Relaxed surfaces of Ni3S4 (Fd-3m)

Miller indices refer to the conventional cell with roughly a = 9.5 Å. A slab's termination, or an adsorbate's site, needn't be the most stable one. Unless it was free, the lattice is the bulk crystal's, which may come from another functional.

A (100) slab (24 Ni and 32 S atoms, net moment 2.2 μB), relaxed in r2SCAN:
56
Lattice="9.4205 0 0 0 9.4205 0 0 0 23.4005" pbc="T T F"
S 9.242 0.143 7.778
S 2.52 6.865 7.786
S 2.226 2.476 8.017
S 0.117 4.529 8.018
S 6.909 7.159 8.017
S 4.855 9.268 8.018
S 7.225 2.16 8.167
S 4.537 4.848 8.169
Ni 0.025 2.322 8.265
Ni 2.317 4.685 8.266
Ni 4.7 7.068 8.266
Ni 7.063 9.36 8.265
Ni 1.17 8.215 8.784
Ni 3.537 1.157 9.171
Ni 8.228 5.847 9.171
S 4.795 2.419 10.448
S 6.966 4.59 10.448
S 0.077 7.121 10.43
S 2.264 9.308 10.43
S 7.135 0.06 10.484
S 9.324 2.25 10.484
Ni 7.066 2.319 10.456
Ni 4.695 4.69 10.458
S 2.436 4.759 10.485
S 4.626 6.949 10.485
Ni 9.375 0.01 10.606
Ni 2.386 6.999 10.609
Ni 1.168 3.505 11.667
Ni 5.88 8.216 11.667
Ni 4.664 2.289 12.726
Ni 7.096 4.72 12.726
S 4.613 0.05 12.85
S 2.424 2.239 12.85
S 9.335 4.771 12.85
S 7.146 6.961 12.85
S 6.973 2.412 12.904
S 4.786 4.598 12.902
Ni 9.404 7.031 12.878
S 2.254 7.131 12.886
S 0.083 9.302 12.884
Ni 2.354 9.401 12.878
Ni 8.244 1.14 14.163
Ni 3.515 5.87 14.162
Ni 5.879 3.506 14.552
Ni 2.351 2.36 15.068
Ni 9.407 4.651 15.068
Ni 7.025 7.034 15.068
Ni 4.734 9.398 15.068
S 2.513 0.14 15.169
S 9.244 6.871 15.169
S 0.143 2.451 15.315
S 2.195 4.56 15.314
S 4.824 7.19 15.314
S 6.934 9.242 15.315
S 4.53 2.157 15.555
S 7.228 4.855 15.555

A (100) slab with H added as an adsorbate (1 H, 24 Ni and 32 S atoms, net moment 2.9 μB), relaxed in r2SCAN with the first 29 atoms held:
57
Lattice="9.4205 0 0 0 9.4205 0 0 0 23.4005" pbc="T T F"
S 9.242 0.143 6.528
S 2.52 6.865 6.536
S 2.226 2.476 6.767
S 0.117 4.529 6.768
S 6.909 7.159 6.767
S 4.855 9.268 6.768
S 7.225 2.16 6.917
S 4.537 4.848 6.919
Ni 0.025 2.322 7.015
Ni 2.317 4.685 7.016
Ni 4.7 7.068 7.016
Ni 7.063 9.36 7.015
Ni 1.17 8.215 7.534
Ni 3.537 1.157 7.921
Ni 8.228 5.847 7.921
S 7.135 0.06 9.234
S 9.324 2.25 9.234
Ni 7.066 2.319 9.206
S 4.795 2.419 9.198
S 6.966 4.59 9.198
Ni 4.695 4.69 9.208
S 2.436 4.759 9.235
S 4.626 6.949 9.235
S 0.077 7.121 9.18
S 2.264 9.308 9.18
Ni 9.375 0.01 9.356
Ni 2.386 6.999 9.359
Ni 1.168 3.505 10.417
Ni 5.88 8.216 10.417
Ni 4.671 2.294 11.474
Ni 7.094 4.725 11.464
S 4.62 0.05 11.611
S 2.435 2.238 11.602
S 6.96 2.416 11.621
S 9.331 4.779 11.602
S 7.144 6.964 11.61
Ni 9.407 7.034 11.631
S 2.263 7.133 11.64
S 0.085 9.294 11.621
Ni 2.36 9.402 11.649
S 4.792 4.609 11.663
Ni 8.179 1.088 12.834
Ni 3.523 5.882 12.926
Ni 5.9 3.522 13.297
Ni 7.026 7.041 13.839
Ni 4.75 9.402 13.837
Ni 2.398 2.371 13.858
Ni 9.404 4.691 13.858
S 9.247 6.879 13.933
S 2.536 0.152 13.964
S 0.119 2.432 14.01
S 2.207 4.579 14.087
S 4.828 7.198 14.085
S 6.944 9.248 14.105
S 4.557 2.173 14.31
S 7.224 4.865 14.354
H 9.297 2.175 15.312
